Relaxed structures from a DFT study of C at the Σ3 (112)[1-10] symmetric tilt grain boundary in fcc Rh

They can include metastable forms and reference structures, such as a clean host or a free molecule. Learned potentials proposed many of the starting structures, and made any amorphous part.

A periodic cell (1 C and 128 Rh atoms), relaxed in r2SCAN with the first 24 atoms held:
129
Lattice="5.3749 6.5829 0 -5.3749 6.5829 0 0 0 25.2378" pbc="T T T"
Rh 0.672 1.58 0.533
Rh -2.016 8.163 0.533
Rh 0.672 8.163 0.533
Rh 3.359 8.163 0.533
Rh -3.359 6.036 1.347
Rh -0.672 6.036 1.347
Rh 2.016 6.036 1.347
Rh 4.703 6.036 1.347
Rh -2.016 3.812 1.971
Rh 0.672 3.812 1.971
Rh -2.016 10.395 1.971
Rh 0.672 10.395 1.971
Rh -4.703 7.104 23.267
Rh -2.016 7.104 23.267
Rh 0.672 7.104 23.267
Rh 3.359 7.104 23.267
Rh -0.672 2.744 23.891
Rh 2.016 2.744 23.891
Rh -0.672 9.327 23.891
Rh 2.016 9.327 23.891
Rh -2.016 4.871 24.705
Rh 0.672 4.871 24.705
Rh 3.359 4.871 24.705
Rh 0.672 11.454 24.705
Rh -0.672 1.649 2.811
Rh -3.359 8.232 2.811
Rh -0.671 8.231 2.811
Rh 2.015 8.231 2.811
Rh -4.703 6.028 3.641
Rh -2.013 6.028 3.64
Rh 0.672 6.028 3.64
Rh 3.356 6.028 3.64
Rh -0.673 3.841 4.329
Rh 2.014 3.841 4.329
Rh -0.674 10.422 4.325
Rh 2.015 10.422 4.325
Rh 0.671 1.659 5.141
Rh -2.016 8.239 5.141
Rh 0.671 8.238 5.141
Rh 3.359 8.239 5.141
Rh -3.365 6.051 5.936
Rh -0.674 6.051 5.948
Rh 2.015 6.052 5.948
Rh 4.706 6.051 5.936
Rh 0.672 10.432 6.647
Rh -2.015 3.85 6.652
Rh 0.672 3.849 6.655
Rh -2.016 10.432 6.652
Rh -0.673 1.658 7.46
Rh -3.361 8.24 7.46
Rh -0.673 8.243 7.461
Rh 2.014 8.243 7.461
Rh -4.704 6.056 8.269
Rh -2.014 6.059 8.263
Rh 0.671 6.063 8.267
Rh 3.356 6.059 8.263
Rh -0.676 3.872 8.958
Rh 2.016 3.872 8.958
Rh -0.674 10.457 8.952
Rh 2.014 10.457 8.952
Rh 0.67 1.648 9.786
Rh -2.021 8.245 9.782
Rh 3.362 8.244 9.782
Rh 0.67 8.282 9.784
Rh -3.349 6.078 10.636
Rh 4.69 6.079 10.636
Rh -0.675 6.092 10.696
Rh 2.014 6.092 10.696
Rh -2.041 3.839 11.239
Rh 0.67 3.797 11.234
Rh -1.994 10.422 11.239
Rh 0.67 10.468 11.247
Rh -0.674 1.72 12.081
Rh -3.362 8.301 12.081
Rh -0.698 8.369 12.091
Rh 2.037 8.369 12.09
C 0.668 6.129 12.243
Rh -0.714 4.924 13.168
Rh 2.053 4.925 13.169
Rh -3.365 4.984 13.158
Rh -0.672 11.567 13.158
Rh -4.704 7.116 13.957
Rh -2.036 7.126 13.973
Rh 3.377 7.127 13.973
Rh 0.671 7.16 13.96
Rh -0.667 2.742 14.623
Rh 2.007 2.741 14.624
Rh -0.679 9.344 14.61
Rh 2.02 9.345 14.61
Rh 0.67 11.51 15.446
Rh -2.017 4.928 15.455
Rh 0.67 4.906 15.493
Rh 3.358 4.929 15.455
Rh -3.361 7.127 16.273
Rh -0.675 7.127 16.266
Rh 2.016 7.127 16.265
Rh 4.702 7.127 16.273
Rh -2.019 2.737 16.972
Rh 0.671 2.729 16.98
Rh -2.015 9.32 16.972
Rh 0.671 9.318 16.966
Rh -3.364 4.925 17.782
Rh -0.677 4.928 17.783
Rh 2.018 4.928 17.784
Rh -0.67 11.508 17.781
Rh -4.704 7.118 18.579
Rh -2.018 7.12 18.583
Rh 0.672 7.12 18.577
Rh 3.361 7.121 18.583
Rh -0.673 2.739 19.297
Rh 2.015 2.739 19.297
Rh -0.673 9.321 19.294
Rh 2.014 9.321 19.294
Rh -2.017 4.931 20.097
Rh 0.671 4.932 20.097
Rh 3.36 4.931 20.097
Rh 0.671 11.512 20.1
Rh -3.359 7.12 20.907
Rh -0.672 7.12 20.907
Rh 2.015 7.12 20.907
Rh 4.702 7.12 20.907
Rh -2.017 2.725 21.6
Rh 0.672 2.725 21.6
Rh -2.014 9.308 21.6
Rh 0.672 9.306 21.6
Rh -3.36 4.934 22.427
Rh -0.673 4.934 22.426
Rh 2.016 4.934 22.426
Rh -0.672 11.517 22.428

A periodic cell (1 C and 128 Rh atoms), relaxed in r2SCAN with the first 24 atoms held:
129
Lattice="5.3749 6.5829 0 -5.3749 6.5829 0 0 0 25.2378" pbc="T T T"
Rh 0.672 1.58 0.533
Rh -2.016 8.163 0.533
Rh 0.672 8.163 0.533
Rh 3.359 8.163 0.533
Rh -3.359 6.036 1.347
Rh -0.672 6.036 1.347
Rh 2.016 6.036 1.347
Rh 4.703 6.036 1.347
Rh -2.016 3.812 1.971
Rh 0.672 3.812 1.971
Rh -2.016 10.395 1.971
Rh 0.672 10.395 1.971
Rh -4.703 7.104 23.267
Rh -2.016 7.104 23.267
Rh 0.672 7.104 23.267
Rh 3.359 7.104 23.267
Rh -0.672 2.744 23.891
Rh 2.016 2.744 23.891
Rh -0.672 9.327 23.891
Rh 2.016 9.327 23.891
Rh -2.016 4.871 24.705
Rh 0.672 4.871 24.705
Rh 3.359 4.871 24.705
Rh 0.672 11.454 24.705
Rh -0.671 1.648 2.81
Rh -3.359 8.231 2.81
Rh -0.67 8.232 2.811
Rh 2.015 8.232 2.812
Rh -4.702 6.026 3.638
Rh -2.017 6.028 3.635
Rh 0.672 6.028 3.632
Rh 3.362 6.028 3.636
Rh -0.675 3.84 4.322
Rh 2.019 3.841 4.322
Rh -0.67 10.421 4.33
Rh 2.013 10.421 4.33
Rh 0.672 1.652 5.139
Rh -2.017 8.242 5.137
Rh 0.672 8.239 5.143
Rh 3.362 8.242 5.137
Rh -3.362 6.048 5.936
Rh -0.685 6.049 5.925
Rh 2.028 6.049 5.925
Rh 4.706 6.048 5.936
Rh 0.673 3.837 6.621
Rh -2.015 3.854 6.652
Rh -2.013 10.437 6.651
Rh 0.673 10.433 6.661
Rh -0.662 1.654 7.464
Rh -3.369 8.237 7.463
Rh -0.684 8.252 7.463
Rh 2.029 8.252 7.463
Rh 0.673 6.123 8.171
Rh -4.701 6.044 8.268
Rh -2.043 6.065 8.259
Rh 3.39 6.065 8.259
Rh -0.723 3.823 8.962
Rh 2.067 3.824 8.962
Rh -0.669 10.451 8.979
Rh 2.013 10.451 8.979
Rh 0.672 1.611 9.812
C 0.673 5.028 9.815
Rh -2.011 8.23 9.812
Rh 3.355 8.231 9.813
Rh 0.672 8.273 9.806
Rh -3.365 6.051 10.648
Rh 4.709 6.052 10.647
Rh -0.728 6.101 10.748
Rh 2.073 6.103 10.75
Rh -2.044 3.828 11.316
Rh -1.987 10.41 11.316
Rh 0.672 10.443 11.287
Rh 0.672 3.8 11.396
Rh -0.684 1.69 12.097
Rh -3.348 8.273 12.097
Rh -0.659 8.319 12.118
Rh 2.001 8.321 12.118
Rh -3.365 5.011 13.181
Rh -0.694 4.993 13.215
Rh 2.038 4.993 13.215
Rh -0.667 11.594 13.18
Rh -4.702 7.136 13.987
Rh -2.012 7.133 13.988
Rh 0.672 7.127 13.986
Rh 3.357 7.133 13.988
Rh -0.674 2.768 14.614
Rh 2.019 2.769 14.614
Rh -0.671 9.358 14.615
Rh 2.015 9.358 14.615
Rh -2.023 4.943 15.471
Rh 0.672 4.942 15.47
Rh 3.367 4.943 15.471
Rh 0.672 11.528 15.461
Rh -3.359 7.15 16.282
Rh 4.703 7.15 16.282
Rh -0.67 7.15 16.282
Rh 2.015 7.15 16.282
Rh -2.016 2.752 16.976
Rh 0.672 2.751 16.975
Rh -2.015 9.335 16.976
Rh 0.672 9.337 16.974
Rh -3.361 4.94 17.791
Rh -0.672 4.941 17.788
Rh 2.017 4.941 17.788
Rh -0.67 11.523 17.791
Rh -4.702 7.13 18.587
Rh -2.014 7.131 18.587
Rh 0.673 7.131 18.589
Rh 3.36 7.131 18.587
Rh -0.671 2.751 19.298
Rh 2.016 2.751 19.298
Rh -0.672 9.333 19.299
Rh 2.015 9.334 19.299
Rh -2.016 4.94 20.102
Rh 0.672 4.94 20.101
Rh 3.36 4.941 20.102
Rh 0.672 11.523 20.105
Rh -3.359 7.128 20.911
Rh -0.672 7.127 20.911
Rh 2.016 7.127 20.911
Rh 4.703 7.128 20.911
Rh -2.015 2.731 21.602
Rh 0.672 2.731 21.601
Rh -2.015 9.314 21.602
Rh 0.672 9.313 21.602
Rh -3.359 4.937 22.429
Rh -0.672 4.937 22.428
Rh 2.015 4.937 22.428
Rh -0.672 11.52 22.429

A periodic cell (1 C and 128 Rh atoms), relaxed in r2SCAN with the first 24 atoms held:
129
Lattice="5.3749 6.5829 0 -5.3749 6.5829 0 0 0 25.2378" pbc="T T T"
Rh 0.672 1.58 0.533
Rh -2.016 8.163 0.533
Rh 0.672 8.163 0.533
Rh 3.359 8.163 0.533
Rh -3.359 6.036 1.347
Rh -0.672 6.036 1.347
Rh 2.016 6.036 1.347
Rh 4.703 6.036 1.347
Rh -2.016 3.812 1.971
Rh 0.672 3.812 1.971
Rh -2.016 10.395 1.971
Rh 0.672 10.395 1.971
Rh -4.703 7.104 23.267
Rh -2.016 7.104 23.267
Rh 0.672 7.104 23.267
Rh 3.359 7.104 23.267
Rh -0.672 2.744 23.891
Rh 2.016 2.744 23.891
Rh -0.672 9.327 23.891
Rh 2.016 9.327 23.891
Rh -2.016 4.871 24.705
Rh 0.672 4.871 24.705
Rh 3.359 4.871 24.705
Rh 0.672 11.454 24.705
Rh -0.672 1.639 2.81
Rh -3.359 8.222 2.812
Rh -0.672 8.222 2.81
Rh 2.015 8.223 2.809
Rh -4.703 6.009 3.634
Rh -2.016 6.009 3.634
Rh 0.672 6.007 3.634
Rh 3.358 6.007 3.634
Rh -0.672 3.818 4.33
Rh 2.014 3.817 4.332
Rh -0.675 10.4 4.33
Rh 2.014 10.4 4.331
Rh 0.671 1.628 5.141
Rh -2.016 8.21 5.141
Rh 0.671 8.207 5.137
Rh 3.358 8.207 5.137
Rh -3.361 6.015 5.934
Rh -0.674 6.013 5.934
Rh 2.013 6.014 5.936
Rh 4.701 6.013 5.933
Rh -2.02 3.809 6.649
Rh 0.674 10.392 6.649
Rh 0.669 3.81 6.663
Rh -2.015 10.393 6.663
Rh -0.674 1.613 7.455
Rh -3.361 8.197 7.458
Rh -0.673 8.196 7.455
Rh 2.014 8.198 7.453
Rh -4.705 5.997 8.255
Rh -2.016 5.996 8.254
Rh 0.665 6.004 8.256
Rh 3.364 6.004 8.255
Rh -0.686 3.803 8.963
Rh 2.013 3.814 8.963
Rh -0.663 10.386 8.963
Rh 2.014 10.382 8.966
Rh 0.662 1.587 9.77
Rh -2.012 8.169 9.771
Rh 0.663 8.196 9.79
Rh 3.361 8.195 9.79
Rh 2.014 6.051 10.542
Rh -3.362 5.968 10.568
Rh -0.677 6.006 10.626
Rh 4.704 6.006 10.627
Rh -2.012 3.793 11.292
Rh 0.657 3.811 11.29
Rh -2.006 10.395 11.289
Rh 0.664 10.376 11.293
Rh -0.69 1.642 12.081
Rh -3.361 8.119 12.07
Rh -0.658 8.226 12.081
Rh 2.013 8.239 12.086
C 2.011 3.395 12.758
Rh 2.012 5.306 13.041
Rh -3.363 5.051 13.141
Rh -0.699 5.064 13.158
Rh -0.652 11.648 13.159
Rh -4.73 7.151 14.018
Rh -1.992 7.151 14.017
Rh 0.647 7.215 14.047
Rh 3.38 7.214 14.046
Rh -0.668 2.832 14.6
Rh 2.013 2.787 14.609
Rh -0.681 9.415 14.599
Rh 2.013 9.413 14.596
Rh -2.02 4.975 15.452
Rh 0.661 5 15.453
Rh 3.366 5 15.453
Rh 0.673 11.558 15.452
Rh -3.361 7.185 16.299
Rh -0.682 7.188 16.308
Rh 2.013 7.187 16.302
Rh 4.709 7.188 16.308
Rh -2.015 2.79 16.97
Rh 0.672 2.796 16.979
Rh -2.019 9.378 16.98
Rh 0.667 9.373 16.97
Rh -3.361 4.969 17.782
Rh -0.674 4.968 17.782
Rh 2.014 4.97 17.779
Rh -0.673 11.55 17.781
Rh -4.702 7.155 18.601
Rh -2.017 7.156 18.601
Rh 0.671 7.154 18.6
Rh 3.359 7.154 18.601
Rh -0.678 2.772 19.301
Rh 2.014 2.775 19.294
Rh -0.669 9.354 19.302
Rh 2.014 9.353 19.291
Rh -2.016 4.957 20.097
Rh 0.671 4.955 20.1
Rh 3.359 4.955 20.1
Rh 0.671 11.54 20.097
Rh -3.36 7.14 20.919
Rh -0.673 7.14 20.917
Rh 2.015 7.14 20.916
Rh 4.703 7.14 20.917
Rh -2.016 2.743 21.599
Rh 0.672 2.743 21.6
Rh -2.016 9.326 21.6
Rh 0.672 9.326 21.599
Rh -3.359 4.943 22.427
Rh -0.672 4.943 22.428
Rh 2.016 4.942 22.428
Rh -0.672 11.525 22.428

A periodic cell (1 C and 128 Rh atoms), relaxed in r2SCAN with the first 24 atoms held:
129
Lattice="5.3749 6.5829 0 -5.3749 6.5829 0 0 0 25.2378" pbc="T T T"
Rh 0.672 1.58 0.533
Rh -2.016 8.163 0.533
Rh 0.672 8.163 0.533
Rh 3.359 8.163 0.533
Rh -3.359 6.036 1.347
Rh -0.672 6.036 1.347
Rh 2.016 6.036 1.347
Rh 4.703 6.036 1.347
Rh -2.016 3.812 1.971
Rh 0.672 3.812 1.971
Rh -2.016 10.395 1.971
Rh 0.672 10.395 1.971
Rh -4.703 7.104 23.267
Rh -2.016 7.104 23.267
Rh 0.672 7.104 23.267
Rh 3.359 7.104 23.267
Rh -0.672 2.744 23.891
Rh 2.016 2.744 23.891
Rh -0.672 9.327 23.891
Rh 2.016 9.327 23.891
Rh -2.016 4.871 24.705
Rh 0.672 4.871 24.705
Rh 3.359 4.871 24.705
Rh 0.672 11.454 24.705
Rh -0.674 1.646 2.811
Rh -3.363 8.23 2.806
Rh -0.667 8.23 2.805
Rh 2.019 8.229 2.811
Rh -4.704 6.027 3.639
Rh -2.015 6.02 3.635
Rh 0.674 6.027 3.638
Rh 3.36 6.026 3.645
Rh -0.675 3.838 4.327
Rh 2.007 3.837 4.324
Rh -0.665 10.42 4.324
Rh 2.018 10.421 4.327
Rh 0.668 1.658 5.133
Rh -2.015 8.224 5.103
Rh 0.677 8.241 5.133
Rh 3.359 8.236 5.143
Rh -3.35 6.04 5.941
Rh -0.681 6.04 5.941
Rh 2.005 6.058 5.955
Rh 4.713 6.057 5.955
Rh 0.639 3.855 6.649
Rh 0.708 10.438 6.649
Rh -2.015 10.485 6.598
Rh -2.014 3.838 6.669
Rh -3.426 8.184 7.44
Rh -0.604 8.184 7.441
Rh -0.681 1.658 7.478
Rh 2.025 8.241 7.477
C -2.015 9.338 8.246
Rh -4.701 6.047 8.291
Rh -2.014 6.003 8.291
Rh 0.672 6.048 8.29
Rh 3.361 6.086 8.293
Rh -0.682 3.845 8.994
Rh 1.948 3.906 9.045
Rh 2.025 10.428 8.994
Rh -0.604 10.489 9.046
Rh 0.636 1.63 9.844
Rh 0.708 8.213 9.844
Rh 3.359 8.23 9.83
Rh -2.015 8.174 9.892
Rh -3.367 6.046 10.664
Rh -0.663 6.046 10.664
Rh 2.023 6.056 10.684
Rh 4.697 6.057 10.684
Rh -2.015 3.837 11.306
Rh 0.668 3.831 11.321
Rh 0.677 10.413 11.322
Rh -2.015 10.422 11.353
Rh -0.678 1.711 12.119
Rh -3.369 8.284 12.116
Rh -0.661 8.284 12.116
Rh 2.022 8.294 12.118
Rh -3.359 5.017 13.176
Rh -0.674 5.017 13.176
Rh 2.011 5.019 13.186
Rh -0.668 11.603 13.186
Rh -4.702 7.141 13.996
Rh -2.014 7.14 13.995
Rh 0.673 7.141 13.996
Rh 3.36 7.14 13.996
Rh -0.671 2.784 14.611
Rh 2.016 2.785 14.611
Rh -0.671 9.368 14.611
Rh 2.017 9.367 14.611
Rh -2.015 4.95 15.455
Rh 0.671 4.951 15.459
Rh 3.36 4.951 15.463
Rh 0.674 11.533 15.459
Rh -3.358 7.157 16.285
Rh -0.672 7.157 16.285
Rh 2.016 7.157 16.285
Rh 4.704 7.157 16.285
Rh -2.015 2.761 16.971
Rh 0.673 2.76 16.972
Rh -2.015 9.343 16.972
Rh 0.672 9.343 16.972
Rh -3.358 4.947 17.785
Rh -0.672 4.947 17.785
Rh 2.015 4.947 17.786
Rh -0.671 11.53 17.786
Rh -4.702 7.136 18.588
Rh -2.014 7.136 18.588
Rh 0.673 7.136 18.588
Rh 3.361 7.136 18.589
Rh -0.672 2.755 19.296
Rh 2.016 2.755 19.297
Rh -0.672 9.338 19.297
Rh 2.016 9.338 19.296
Rh -2.015 4.944 20.1
Rh 0.672 4.944 20.1
Rh 3.36 4.944 20.1
Rh 0.673 11.527 20.1
Rh -3.359 7.13 20.912
Rh -0.672 7.13 20.912
Rh 2.016 7.13 20.912
Rh 4.704 7.13 20.912
Rh -2.015 2.734 21.601
Rh 0.672 2.734 21.6
Rh -2.015 9.317 21.6
Rh 0.672 9.316 21.6
Rh -3.359 4.939 22.428
Rh -0.671 4.939 22.428
Rh 2.016 4.938 22.427
Rh -0.672 11.521 22.428

A periodic cell (1 C and 128 Rh atoms), relaxed in r2SCAN with the first 24 atoms held:
129
Lattice="5.3749 6.5829 0 -5.3749 6.5829 0 0 0 25.2378" pbc="T T T"
Rh 0.672 1.58 0.533
Rh -2.016 8.163 0.533
Rh 0.672 8.163 0.533
Rh 3.359 8.163 0.533
Rh -3.359 6.036 1.347
Rh -0.672 6.036 1.347
Rh 2.016 6.036 1.347
Rh 4.703 6.036 1.347
Rh -2.016 3.812 1.971
Rh 0.672 3.812 1.971
Rh -2.016 10.395 1.971
Rh 0.672 10.395 1.971
Rh -4.703 7.104 23.267
Rh -2.016 7.104 23.267
Rh 0.672 7.104 23.267
Rh 3.359 7.104 23.267
Rh -0.672 2.744 23.891
Rh 2.016 2.744 23.891
Rh -0.672 9.327 23.891
Rh 2.016 9.327 23.891
Rh -2.016 4.871 24.705
Rh 0.672 4.871 24.705
Rh 3.359 4.871 24.705
Rh 0.672 11.454 24.705
Rh -0.672 1.648 2.809
Rh -3.359 8.232 2.81
Rh -0.671 8.232 2.809
Rh 2.016 8.231 2.809
Rh -4.708 6.025 3.632
Rh -2.012 6.026 3.632
Rh 0.675 6.022 3.637
Rh 3.355 6.022 3.637
Rh -0.671 3.838 4.326
Rh 2.014 3.837 4.334
Rh -0.676 10.421 4.326
Rh 2.015 10.418 4.324
Rh 0.663 1.653 5.136
Rh -2.009 8.236 5.136
Rh 0.675 8.237 5.136
Rh 3.355 8.236 5.136
Rh -3.361 6.031 5.901
Rh 2.014 6.045 5.943
Rh -0.668 6.052 5.928
Rh 4.696 6.052 5.929
Rh -2.022 3.841 6.655
Rh 0.665 3.853 6.666
Rh -2.01 10.436 6.666
Rh 0.679 10.423 6.655
Rh -0.709 1.664 7.447
Rh -0.636 8.247 7.447
Rh -3.361 8.282 7.409
Rh 2.015 8.229 7.466
Rh -4.768 5.993 8.234
Rh -1.951 5.994 8.235
Rh 0.68 6.057 8.285
Rh 3.351 6.056 8.286
Rh -0.673 3.855 8.986
Rh 2.014 3.9 8.984
Rh -0.673 10.438 8.986
Rh 2.014 10.404 8.986
C -3.361 7.124 9.065
Rh 0.599 1.708 9.844
Rh 0.678 8.223 9.819
Rh 3.348 8.222 9.819
Rh -1.948 8.293 9.844
Rh -0.642 6.053 10.692
Rh 2.013 6.066 10.671
Rh 4.669 6.053 10.692
Rh -3.361 6.014 10.756
Rh -2.019 3.835 11.291
Rh 0.669 3.847 11.297
Rh -2.017 10.43 11.296
Rh 0.671 10.418 11.291
Rh -0.675 1.705 12.12
Rh -3.362 8.326 12.142
Rh -0.674 8.287 12.12
Rh 2.013 8.293 12.114
Rh -3.362 4.949 13.219
Rh -0.678 4.979 13.182
Rh 2.012 4.986 13.184
Rh -0.673 11.562 13.182
Rh -4.703 7.101 13.984
Rh -2.02 7.101 13.984
Rh 0.672 7.109 13.982
Rh 3.356 7.109 13.982
Rh -0.673 2.747 14.619
Rh 2.013 2.752 14.623
Rh -0.676 9.33 14.619
Rh 2.013 9.322 14.631
Rh -2.014 4.916 15.469
Rh 0.669 4.92 15.46
Rh 3.357 4.92 15.46
Rh 0.665 11.499 15.469
Rh -3.361 7.127 16.281
Rh -0.674 7.127 16.279
Rh 2.013 7.126 16.281
Rh 4.701 7.127 16.279
Rh -2.016 2.73 16.979
Rh 0.67 2.732 16.975
Rh -2.018 9.315 16.975
Rh 0.669 9.313 16.979
Rh -3.361 4.921 17.789
Rh -0.672 4.922 17.788
Rh 2.014 4.921 17.788
Rh -0.675 11.505 17.788
Rh -4.704 7.114 18.585
Rh -2.017 7.114 18.585
Rh 0.671 7.114 18.585
Rh 3.358 7.114 18.585
Rh -0.673 2.735 19.3
Rh 2.014 2.735 19.3
Rh -0.674 9.318 19.3
Rh 2.014 9.318 19.3
Rh -2.016 4.928 20.101
Rh 0.671 4.928 20.102
Rh 3.358 4.928 20.102
Rh 0.671 11.511 20.101
Rh -3.36 7.117 20.909
Rh -0.672 7.117 20.91
Rh 2.015 7.117 20.91
Rh 4.702 7.117 20.91
Rh -2.016 2.723 21.602
Rh 0.672 2.723 21.603
Rh -2.016 9.306 21.602
Rh 0.672 9.306 21.602
Rh -3.36 4.933 22.428
Rh -0.672 4.933 22.429
Rh 2.015 4.933 22.43
Rh -0.672 11.516 22.429

A periodic cell (1 C and 127 Rh atoms), relaxed in r2SCAN with the first 24 atoms held:
128
Lattice="5.3749 6.5829 0 -5.3749 6.5829 0 0 0 25.2378" pbc="T T T"
Rh 0.672 1.58 0.533
Rh -2.016 8.163 0.533
Rh 0.672 8.163 0.533
Rh 3.359 8.163 0.533
Rh -3.359 6.036 1.347
Rh -0.672 6.036 1.347
Rh 2.016 6.036 1.347
Rh 4.703 6.036 1.347
Rh -2.016 3.812 1.971
Rh 0.672 3.812 1.971
Rh -2.016 10.395 1.971
Rh 0.672 10.395 1.971
Rh -4.703 7.104 23.267
Rh -2.016 7.104 23.267
Rh 0.672 7.104 23.267
Rh 3.359 7.104 23.267
Rh -0.672 2.744 23.891
Rh 2.016 2.744 23.891
Rh -0.672 9.327 23.891
Rh 2.016 9.327 23.891
Rh -2.016 4.871 24.705
Rh 0.672 4.871 24.705
Rh 3.359 4.871 24.705
Rh 0.672 11.454 24.705
Rh -0.672 1.646 2.819
Rh -3.36 8.228 2.818
Rh -0.673 8.228 2.816
Rh 2.014 8.227 2.817
Rh -4.703 6.024 3.648
Rh -2.017 6.023 3.645
Rh 0.667 6.023 3.647
Rh 3.357 6.025 3.65
Rh -0.677 3.835 4.337
Rh 2.013 3.836 4.335
Rh -0.674 10.416 4.335
Rh 2.01 10.418 4.334
Rh 0.672 1.649 5.157
Rh -2.016 8.231 5.151
Rh 0.666 8.232 5.153
Rh 3.35 8.235 5.161
Rh -3.364 6.041 5.958
Rh -0.673 6.045 5.96
Rh 2.015 6.039 5.952
Rh 4.697 6.042 5.954
Rh -2.023 3.84 6.663
Rh 0.671 3.841 6.661
Rh -2.013 10.42 6.669
Rh 0.667 10.419 6.671
Rh -0.679 1.654 7.468
Rh -3.364 8.228 7.477
Rh -0.681 8.229 7.491
Rh 2.006 8.23 7.479
Rh -2.013 6.043 8.273
Rh 0.66 6.05 8.287
Rh 3.355 6.043 8.287
Rh -4.701 6.051 8.283
Rh 2.018 3.849 8.966
Rh -0.686 3.861 8.965
Rh -0.672 10.434 9
Rh 2.011 10.448 8.988
Rh 0.637 1.675 9.779
Rh 0.686 8.232 9.826
Rh 3.352 8.233 9.804
Rh -2.002 8.258 9.852
Rh -3.396 6.042 10.704
Rh -0.655 6.116 10.733
Rh 2.005 6.079 10.653
Rh 4.712 6.069 10.658
Rh 0.664 3.869 11.228
Rh -2.019 3.817 11.281
Rh 0.637 10.362 11.297
Rh -2.008 10.451 11.27
C -2.02 7.098 11.725
Rh -0.684 1.719 12.092
Rh 2.002 8.297 12.085
Rh -3.425 8.429 12.14
Rh -3.376 4.933 13.179
Rh -0.653 4.928 13.175
Rh 2.021 4.97 13.16
Rh -0.67 11.552 13.159
Rh -1.947 7.143 13.78
Rh 0.671 7.128 13.909
Rh -4.706 7.092 13.97
Rh 3.356 7.1 13.951
Rh -0.668 2.739 14.602
Rh 2.028 2.745 14.619
Rh -0.663 9.324 14.621
Rh 2.015 9.323 14.586
Rh -2.013 4.924 15.438
Rh 0.674 4.918 15.439
Rh 3.362 4.916 15.443
Rh 0.675 11.498 15.448
Rh -3.348 7.121 16.235
Rh -0.675 7.126 16.205
Rh 2.006 7.124 16.241
Rh 4.706 7.12 16.256
Rh -2.015 2.731 16.949
Rh 0.676 2.731 16.954
Rh -2.011 9.307 16.959
Rh 0.671 9.309 16.96
Rh -3.356 4.924 17.769
Rh -0.67 4.926 17.765
Rh 2.016 4.921 17.771
Rh -0.672 11.502 17.774
Rh 3.354 7.117 18.548
Rh -4.701 7.116 18.561
Rh -2.01 7.113 18.556
Rh 0.671 7.113 18.564
Rh -0.673 2.735 19.284
Rh 2.019 2.734 19.281
Rh -0.67 9.315 19.288
Rh 2.014 9.318 19.28
Rh -2.014 4.928 20.085
Rh 0.672 4.927 20.088
Rh 3.36 4.931 20.089
Rh 0.674 11.512 20.089
Rh -3.357 7.118 20.894
Rh -0.672 7.117 20.899
Rh 2.016 7.118 20.893
Rh 4.706 7.12 20.889
Rh -2.015 2.722 21.594
Rh 0.673 2.722 21.595
Rh -2.016 9.306 21.594
Rh 0.674 9.306 21.595
Rh -3.359 4.933 22.421
Rh -0.671 4.934 22.422
Rh 2.016 4.934 22.421
Rh -0.672 11.517 22.42
